Relaxed structures: 6H SiC(10-10) on P63mc AlN(10-10)

1 cell of SiC(10-10) on 3 of AlN(10-10), with [1-210] along [1-210]; the film is strained by +0.9% and −1.1% in the plane and +0.0% along its normal. The learned potential PET-MAD placed the film on the substrate, for up to three pairs of terminations. DFT then relaxed up to 6 Å on each side of the interface, with the rest of the substrate held and the rest of the film rigid, and the same atoms of each slab alone.

The strained slab of 6H SiC(10-10) alone (42 C and 42 Si atoms), relaxed in r2SCAN+rVV10:
84
Lattice="3.1016 0 0 0 14.9154 0 0 0 32" pbc="T T F"
Si 2.226 0.096 7.136
C 2.227 8.167 7.122
C 2.227 13.227 7.256
Si 2.227 9.899 7.379
Si 0.677 12.583 7.934
C 0.677 10.695 7.96
C 0.677 3.239 8.137
Si 0.677 4.961 8.237
C 2.228 0.737 8.928
Si 2.228 2.598 8.851
C 2.228 5.719 8.889
Si 2.228 7.575 8.851
Si 0.677 0.093 9.777
C 0.677 8.161 9.785
Si 0.677 10.022 9.804
C 0.677 13.138 9.785
C 2.228 3.169 10.701
Si 2.228 5.032 10.7
C 2.228 10.649 10.656
Si 2.228 12.535 10.657
C 0.677 0.693 11.57
Si 0.677 2.566 11.565
C 0.677 5.676 11.563
Si 0.677 7.546 11.56
Si 2.228 0.086 12.45
C 2.228 8.155 12.448
Si 2.228 10.028 12.447
C 2.228 13.128 12.448
C 0.677 3.177 13.347
Si 0.678 5.055 13.346
C 0.677 10.635 13.33
Si 0.677 12.513 13.331
C 2.228 0.697 14.229
Si 2.228 2.57 14.23
C 2.228 5.671 14.229
Si 2.228 7.544 14.227
Si 0.677 0.086 15.112
C 0.677 8.155 15.11
Si 0.677 10.028 15.109
C 0.677 13.128 15.11
C 2.228 3.177 16.009
Si 2.229 5.055 16.008
C 2.228 10.635 15.992
Si 2.228 12.513 15.993
C 0.677 0.697 16.891
Si 0.677 2.57 16.892
C 0.677 5.671 16.891
Si 0.677 7.544 16.889
Si 2.228 0.086 17.774
C 2.228 8.155 17.772
Si 2.228 10.028 17.771
C 2.228 13.128 17.772
C 0.677 3.177 18.672
Si 0.678 5.055 18.67
C 0.677 10.635 18.654
Si 0.677 12.513 18.655
C 2.228 0.697 19.553
Si 2.228 2.57 19.554
C 2.228 5.671 19.553
Si 2.228 7.544 19.552
Si 0.677 0.094 20.438
C 0.676 8.152 20.427
Si 0.676 10.024 20.433
C 0.676 13.137 20.437
C 2.228 3.185 21.343
Si 2.228 5.074 21.344
C 2.227 10.629 21.29
Si 2.227 12.486 21.283
C 0.676 0.699 22.213
Si 0.677 2.565 22.197
C 0.677 5.671 22.212
Si 0.676 7.539 22.211
Si 2.226 0.12 23.146
C 2.226 8.177 23.067
Si 2.227 10.029 23.14
C 2.228 13.172 23.11
Si 0.678 12.39 23.715
C 0.676 10.678 23.84
C 0.676 3.232 24.04
Si 0.676 5.122 24.075
Si 2.227 2.429 24.628
C 2.227 5.759 24.751
C 2.226 0.706 24.862
Si 2.222 7.54 24.876

The interface (42 Al, 42 C, 42 N and 42 Si atoms), relaxed in r2SCAN+rVV10:
168
Lattice="3.1016 0 0 0 14.9154 0 0 0 50.4" pbc="T T F"
N 3.1 3.088 7.03
N 3.1 8.06 7.03
N 3.1 13.032 7.03
Al 3.099 4.838 7.226
Al 3.099 9.81 7.226
Al 3.099 14.782 7.226
Al 1.55 2.504 7.796
Al 1.55 7.476 7.796
Al 1.55 12.448 7.796
N 1.548 0.605 7.859
N 1.548 5.576 7.859
N 1.548 10.548 7.859
N 1.55 3.065 9.669
Al 1.55 4.949 9.705
N 1.55 8.037 9.669
Al 1.55 9.921 9.705
N 1.55 13.008 9.669
Al 1.55 14.893 9.705
N 3.1 0.586 10.555
Al 3.1 2.49 10.551
N 3.1 5.558 10.555
Al 3.1 7.461 10.551
N 3.1 10.53 10.555
Al 3.1 12.433 10.551
N 0 3.066 12.35
Al 0 4.963 12.35
N 0 8.038 12.35
Al 0 9.935 12.35
N 0 13.01 12.35
Al 0 14.907 12.35
N 1.551 0.58 13.245
Al 1.551 2.478 13.245
N 1.551 5.552 13.245
Al 1.551 7.449 13.245
N 1.551 10.524 13.245
Al 1.551 12.421 13.245
N 1.551 3.066 15.036
Al 1.551 4.963 15.036
N 1.551 8.038 15.036
Al 1.551 9.935 15.036
N 1.551 13.01 15.036
Al 1.551 14.907 15.036
N 0 0.58 15.931
Al 0 2.478 15.931
N 0 5.552 15.931
Al 0 7.449 15.931
N 0 10.524 15.931
Al 0 12.421 15.931
N 0 3.066 17.722
Al 0 4.963 17.722
N 0 8.038 17.722
Al 0 9.935 17.722
N 0 13.01 17.722
Al 0 14.907 17.722
N 1.551 0.58 18.617
Al 1.551 2.478 18.617
N 1.551 5.552 18.617
Al 1.551 7.449 18.617
N 1.551 10.524 18.617
Al 1.551 12.421 18.617
Al 1.587 9.93 20.345
N 1.571 8.015 20.353
N 1.535 13.088 20.358
Al 1.567 0.066 20.513
N 1.551 3.027 20.499
Al 1.496 4.906 20.45
N 0.041 10.587 21.144
Al 0.017 7.373 21.177
Al 3.082 12.496 21.2
N 3.023 5.473 21.407
N 0.027 0.623 21.524
Al 0.011 2.493 21.496
N 0.091 8.06 22.843
Al 0.116 9.927 22.85
N 3.008 13.116 22.946
Al 2.892 4.894 23.297
Al 0.063 0.031 23.418
N 0.04 3.01 23.402
Al 1.632 7.487 23.703
N 1.683 10.563 23.665
Al 1.448 12.457 23.776
N 1.247 5.64 24.142
Al 1.652 2.491 24.492
N 1.683 0.524 24.576
Si 1.88 10.017 25.336
C 1.973 8.229 25.404
C 0.679 5.733 25.723
Si 0.507 12.477 26.01
Si 0.439 7.583 26.118
C 0.347 10.632 26.127
Si 1.911 0.073 26.509
C 1.971 3.147 26.472
Si 2.142 4.998 26.574
C 2.042 13.165 26.817
C 0.383 0.693 27.404
Si 0.424 2.564 27.412
Si 0.41 9.987 27.835
C 0.447 8.109 27.867
C 2.069 5.596 28.431
Si 2.006 7.464 28.625
C 1.97 10.64 28.631
Si 2.014 12.52 28.566
Si 0.43 0.069 29.296
C 0.451 3.126 29.282
Si 0.495 4.987 29.341
C 0.459 13.119 29.412
C 1.988 0.658 30.212
Si 2.001 2.529 30.21
Si 1.998 9.976 30.348
C 2.003 8.097 30.36
C 0.454 5.617 31.17
Si 0.454 7.49 31.171
C 0.454 10.591 31.17
Si 0.454 12.464 31.168
Si 2.005 0.033 32.051
C 2.005 3.133 32.051
Si 2.005 5.006 32.053
C 2.004 13.075 32.051
C 0.454 0.64 32.933
Si 0.454 2.518 32.934
Si 0.455 9.976 32.95
C 0.454 8.097 32.951
C 2.005 5.617 33.833
Si 2.005 7.49 33.833
C 2.005 10.591 33.833
Si 2.005 12.464 33.831
Si 0.454 0.033 34.713
C 0.454 3.133 34.714
Si 0.454 5.006 34.716
C 0.454 13.075 34.714
C 2.004 0.64 35.596
Si 2.005 2.518 35.596
C 2.005 8.097 35.613
Si 2.005 9.976 35.612
C 0.454 5.617 36.495
Si 0.454 7.49 36.496
C 0.454 10.591 36.495
Si 0.454 12.464 36.493
Si 2.005 0.033 37.375
C 2.005 3.133 37.376
Si 2.005 5.006 37.378
C 2.004 13.075 37.376
C 0.453 0.642 38.262
Si 0.454 2.505 38.259
C 0.453 8.104 38.263
Si 0.453 10.001 38.274
Si 2.004 7.505 39.106
C 2.003 10.585 39.125
C 2.003 5.631 39.162
Si 2.004 12.461 39.177
Si 0.452 5.026 40.026
C 0.453 13.061 40.04
Si 0.454 0.007 40.063
C 0.454 3.166 40.071
C 2.003 0.651 40.915
Si 2.005 2.49 40.902
C 2.003 8.118 40.879
Si 2.003 10.014 40.963
Si 0.452 7.587 41.688
C 0.452 10.552 41.71
C 0.452 5.713 41.842
Si 0.451 12.354 41.97
C 2.001 13.099 42.569
Si 2.003 5.097 42.657
C 2.004 3.26 42.792
Si 2.005 14.891 42.8
C 0.454 0.712 43.425
Si 0.454 2.42 43.369

The strained slab of 6H SiC(10-10) alone (42 C and 42 Si atoms), relaxed in r2SCAN+rVV10:
84
Lattice="3.1016 0 0 0 14.9154 0 0 0 32" pbc="T T F"
C 1.996 8.177 6.841
Si 1.996 9.889 6.866
Si 0.446 7.424 7.482
C 0.445 10.716 7.47
C 0.446 5.617 7.654
Si 0.445 12.546 7.691
Si 1.997 4.904 8.291
C 1.995 13.253 8.365
C 1.996 3.044 8.533
Si 1.995 0.248 8.57
Si 0.446 2.551 9.343
C 0.446 8.1 9.348
Si 0.446 9.948 9.338
C 0.444 0.687 9.422
C 1.995 5.593 10.202
Si 1.996 7.463 10.204
C 1.996 10.639 10.175
Si 1.996 12.504 10.225
Si 0.445 5.016 11.087
C 0.445 13.102 11.106
Si 0.445 0.053 11.175
C 0.444 3.145 11.15
C 1.995 0.657 12.02
Si 1.995 2.547 12.002
C 1.996 8.106 12.005
Si 1.996 9.976 11.998
C 0.445 5.623 12.896
Si 0.445 7.496 12.897
C 0.445 10.597 12.896
Si 0.445 12.47 12.895
Si 1.996 0.039 13.777
C 1.996 3.139 13.778
Si 1.996 5.012 13.78
C 1.995 13.081 13.778
C 0.445 0.645 14.659
Si 0.445 2.524 14.66
C 0.445 8.103 14.677
Si 0.446 9.981 14.676
C 1.996 5.623 15.559
Si 1.996 7.496 15.56
C 1.996 10.597 15.559
Si 1.996 12.47 15.557
Si 0.445 0.039 16.439
C 0.445 3.139 16.44
Si 0.445 5.012 16.442
C 0.445 13.081 16.44
C 1.995 0.645 17.322
Si 1.996 2.524 17.323
C 1.996 8.103 17.339
Si 1.996 9.981 17.338
C 0.445 5.623 18.221
Si 0.445 7.496 18.222
C 0.445 10.597 18.221
Si 0.445 12.47 18.219
Si 1.996 0.039 19.101
C 1.996 3.139 19.102
Si 1.996 5.012 19.104
C 1.995 13.081 19.102
C 0.445 0.648 19.988
Si 0.445 2.511 19.985
C 0.444 8.11 19.989
Si 0.444 10.007 20
Si 1.995 7.511 20.832
C 1.994 5.637 20.888
C 1.994 10.59 20.851
Si 1.995 12.467 20.904
Si 0.445 0.013 21.789
C 0.445 3.172 21.797
Si 0.444 5.032 21.752
C 0.444 13.067 21.766
C 1.995 0.656 22.641
Si 1.996 2.496 22.628
C 1.994 8.124 22.605
Si 1.994 10.02 22.689
Si 0.443 7.593 23.414
C 0.443 10.558 23.436
C 0.443 5.719 23.568
Si 0.442 12.36 23.696
C 1.992 13.105 24.295
Si 1.994 5.103 24.383
C 1.995 3.266 24.518
Si 1.996 14.897 24.526
Si 0.445 2.426 25.095
C 0.445 0.718 25.151

The interface (42 Al, 42 C, 42 N and 42 Si atoms), relaxed in r2SCAN+rVV10:
168
Lattice="3.1016 0 0 0 14.9154 0 0 0 50.4" pbc="T T F"
N 3.1 3.088 6.664
N 3.1 8.06 6.664
N 3.1 13.032 6.664
Al 3.099 4.838 6.86
Al 3.099 9.81 6.86
Al 3.099 14.782 6.86
Al 1.55 2.504 7.43
Al 1.55 7.476 7.43
Al 1.55 12.448 7.43
N 1.548 0.605 7.493
N 1.548 5.576 7.493
N 1.548 10.548 7.493
N 1.55 3.065 9.303
Al 1.55 4.949 9.339
N 1.55 8.037 9.303
Al 1.55 9.921 9.339
N 1.55 13.008 9.303
Al 1.55 14.893 9.339
N 3.1 0.586 10.19
Al 3.1 2.49 10.186
N 3.1 5.558 10.19
Al 3.1 7.461 10.186
N 3.1 10.53 10.19
Al 3.1 12.433 10.186
N 0 3.066 11.984
Al 0 4.963 11.984
N 0 8.038 11.984
Al 0 9.935 11.984
N 0 13.01 11.984
Al 0 14.907 11.984
N 1.551 0.58 12.88
Al 1.551 2.478 12.88
N 1.551 5.552 12.88
Al 1.551 7.449 12.88
N 1.551 10.524 12.88
Al 1.551 12.421 12.88
N 1.551 3.066 14.67
Al 1.551 4.963 14.67
N 1.551 8.038 14.67
Al 1.551 9.935 14.67
N 1.551 13.01 14.67
Al 1.551 14.907 14.67
N 0 0.58 15.565
Al 0 2.478 15.565
N 0 5.552 15.565
Al 0 7.449 15.565
N 0 10.524 15.565
Al 0 12.421 15.565
N 0 3.066 17.356
Al 0 4.963 17.356
N 0 8.038 17.356
Al 0 9.935 17.356
N 0 13.01 17.356
Al 0 14.907 17.356
N 1.551 0.58 18.252
Al 1.551 2.478 18.252
N 1.551 5.552 18.252
Al 1.551 7.449 18.252
N 1.551 10.524 18.252
Al 1.551 12.421 18.252
Al 1.551 4.959 20.024
Al 1.617 9.89 20.012
N 1.497 13.023 19.992
Al 1.486 0.025 20.072
N 1.514 3.064 20.09
N 1.62 8.019 20.077
Al 3.048 12.362 20.809
N 0.004 5.582 20.874
N 0.076 10.463 20.892
N 3.026 0.618 21.017
Al 0.079 7.453 21.004
Al 3.057 2.52 21.071
N 2.912 12.999 22.499
Al 3.086 5.068 22.636
Al 0.208 9.859 22.681
Al 2.881 14.868 22.765
N 3.023 3.154 22.868
N 0.212 7.973 22.906
Al 1.35 12.63 23.34
N 1.773 10.664 23.43
N 1.542 5.419 23.563
N 1.308 14.848 23.798
Al 1.456 3.479 23.945
Al 1.804 7.237 23.908
Si 2.364 11.098 25.019
C 0.905 12.278 25.426
Si 1.092 14.386 25.437
C 1.071 3.106 25.883
C 2.415 7.367 25.994
C 2.633 0.06 26.309
Si 2.621 2.09 26.404
Si 2.492 9.217 26.427
Si 0.902 6.581 26.835
C 0.993 4.562 27.038
C 0.941 9.815 27.315
Si 0.945 11.704 27.275
Si 2.538 4.18 28.085
C 2.506 12.339 28.097
Si 2.567 14.238 28.09
C 2.566 2.338 28.22
C 0.939 7.207 28.823
Si 1.009 1.725 29.018
Si 0.954 9.101 29.006
C 1.01 14.769 28.988
Si 2.502 6.659 29.793
C 2.524 4.808 29.862
C 2.51 9.752 29.883
Si 2.519 11.645 29.878
C 0.975 2.319 30.755
Si 0.975 4.192 30.757
C 0.974 12.261 30.755
Si 0.975 14.134 30.754
Si 2.526 1.704 31.638
C 2.525 14.741 31.637
C 2.526 7.283 31.654
Si 2.526 9.162 31.653
C 0.975 4.803 32.536
Si 0.975 6.677 32.537
C 0.975 9.777 32.536
Si 0.975 11.65 32.535
C 2.525 2.319 33.418
Si 2.526 4.192 33.419
C 2.525 12.261 33.418
Si 2.526 14.134 33.417
Si 0.975 1.704 34.3
C 0.975 7.283 34.317
Si 0.975 9.162 34.316
C 0.974 14.741 34.299
C 2.526 4.803 35.199
Si 2.526 6.677 35.2
C 2.525 9.777 35.199
Si 2.526 11.65 35.197
C 0.975 2.319 36.08
Si 0.975 4.192 36.082
C 0.974 12.261 36.08
Si 0.975 14.134 36.079
Si 2.526 1.704 36.963
C 2.526 7.283 36.979
Si 2.526 9.162 36.978
C 2.525 14.741 36.962
C 0.975 4.803 37.861
Si 0.975 6.677 37.862
C 0.975 9.777 37.861
Si 0.975 11.65 37.859
Si 2.525 4.181 38.737
C 2.525 12.273 38.726
C 2.524 2.303 38.773
Si 2.526 14.138 38.783
Si 0.973 9.182 39.599
Si 0.974 1.641 39.657
C 0.974 7.308 39.66
C 0.975 14.671 39.702
C 2.523 9.775 40.394
C 2.525 4.871 40.54
Si 2.525 6.746 40.51
Si 2.526 11.628 40.465
C 0.973 2.374 41.428
Si 0.974 4.232 41.368
C 0.975 11.979 41.542
Si 0.975 14.051 41.665
Si 2.525 9.683 42.25
Si 2.524 1.694 42.264
C 2.525 14.81 42.26
C 2.522 7.605 42.509
C 0.975 10.724 42.47
Si 0.971 6.745 42.983
C 0.973 4.925 43.223
Si 2.521 3.93 43.754

The strained slab of 6H SiC(10-10) alone (42 C and 42 Si atoms), relaxed in r2SCAN+rVV10:
84
Lattice="3.1016 0 0 0 14.9154 0 0 0 32" pbc="T T F"
Si 2.514 11.376 6.45
C 0.964 12.357 7.077
Si 0.963 14.204 7.31
C 0.963 3.219 7.817
C 2.514 0.144 7.852
C 2.514 7.326 8.039
Si 2.514 9.123 8.044
Si 2.514 2.182 8.057
Si 0.963 6.572 8.655
C 0.963 4.483 8.788
C 0.963 9.813 8.874
Si 0.964 11.682 8.899
Si 2.514 4.164 9.84
C 2.514 12.32 9.754
Si 2.514 14.204 9.775
C 2.514 2.312 9.922
C 0.963 7.196 10.602
Si 0.964 9.088 10.635
Si 0.963 1.714 10.705
C 0.964 14.756 10.657
Si 2.514 6.662 11.528
C 2.514 9.752 11.534
C 2.514 4.805 11.586
Si 2.514 11.638 11.553
C 0.963 2.311 12.448
Si 0.964 4.183 12.45
C 0.963 12.252 12.448
Si 0.964 14.126 12.447
Si 2.514 1.695 13.33
C 2.515 7.275 13.347
Si 2.515 9.153 13.346
C 2.514 14.732 13.329
C 0.964 4.795 14.229
Si 0.964 6.668 14.23
C 0.963 9.768 14.229
Si 0.964 11.641 14.227
C 2.514 2.311 15.11
Si 2.514 4.183 15.112
C 2.514 12.252 15.11
Si 2.514 14.126 15.109
Si 0.964 1.695 15.993
C 0.964 7.275 16.009
Si 0.964 9.153 16.008
C 0.963 14.732 15.992
C 2.514 4.795 16.891
Si 2.515 6.668 16.892
C 2.514 9.768 16.891
Si 2.514 11.641 16.889
C 0.963 2.311 17.772
Si 0.964 4.183 17.774
C 0.963 12.252 17.772
Si 0.964 14.126 17.771
Si 2.514 1.695 18.655
C 2.515 7.275 18.671
Si 2.515 9.153 18.67
C 2.514 14.732 18.654
C 0.964 4.795 19.553
Si 0.964 6.668 19.554
C 0.963 9.768 19.553
Si 0.964 11.641 19.551
Si 2.514 4.172 20.43
C 2.514 12.265 20.418
C 2.513 2.294 20.465
Si 2.514 14.129 20.475
Si 0.963 1.632 21.349
Si 0.962 9.174 21.292
C 0.963 7.299 21.352
C 0.964 14.662 21.395
C 2.512 9.767 22.086
C 2.513 4.862 22.233
Si 2.514 6.737 22.202
Si 2.515 11.62 22.157
C 0.962 2.365 23.12
Si 0.963 4.223 23.061
C 0.964 11.97 23.235
Si 0.963 14.043 23.357
Si 2.514 9.674 23.942
Si 2.513 1.685 23.956
C 2.514 14.802 23.952
C 2.511 7.596 24.201
C 0.964 10.715 24.163
Si 0.96 6.736 24.675
C 0.962 4.917 24.915
Si 2.509 3.921 25.446
